Relaxed crystal structures

AcAsO4 (I41/a), relaxed in r2SCAN:
{"group": "I4_1/a", "origin": 2, "cell": {"a": 5.285, "c": 12.317}, "sites": [["Ac", "4a", 0, 0.25, 0.125], ["As", "4b", 0, 0.25, 0.625], ["O", "16f", 0.1159, 0.0068, 0.6995]]}

AcSbO4 (I41/a), relaxed in r2SCAN:
{"group": "I4_1/a", "origin": 2, "cell": {"a": 5.541, "c": 12.114}, "sites": [["Ac", "4a", 0, 0.25, 0.125], ["Sb", "4b", 0, 0.25, 0.625], ["O", "16f", 0.1539, 0.0056, 0.7078]]}
